Relaxed crystal structures

LaHfSbO6 (P312), relaxed in HSE06:
{"group": "P312", "cell": {"a": 5.386, "c": 5.155}, "sites": [["La", "1a", 0, 0, 0], ["Hf", "1d", "1/3", "2/3", 0.5], ["Sb", "1f", "2/3", "1/3", 0.5], ["O", "6l", 0.3744, 0.014, 0.2862]]}

La4Ti3O12 (R-3), relaxed in r2SCAN0:
{"group": "R-3", "cell": {"a": 5.53, "c": 26.101}, "sites": [["La", "6c", 0, 0, 0.1342], ["La", "6c", 0, 0, 0.2877], ["Ti", "3a", 0, 0, 0], ["Ti", "6c", 0, 0, 0.4243], ["O", "18f", -0.0013, 0.4428, 0.2922], ["O", "18f", 0.0049, 0.5673, 0.878]]}
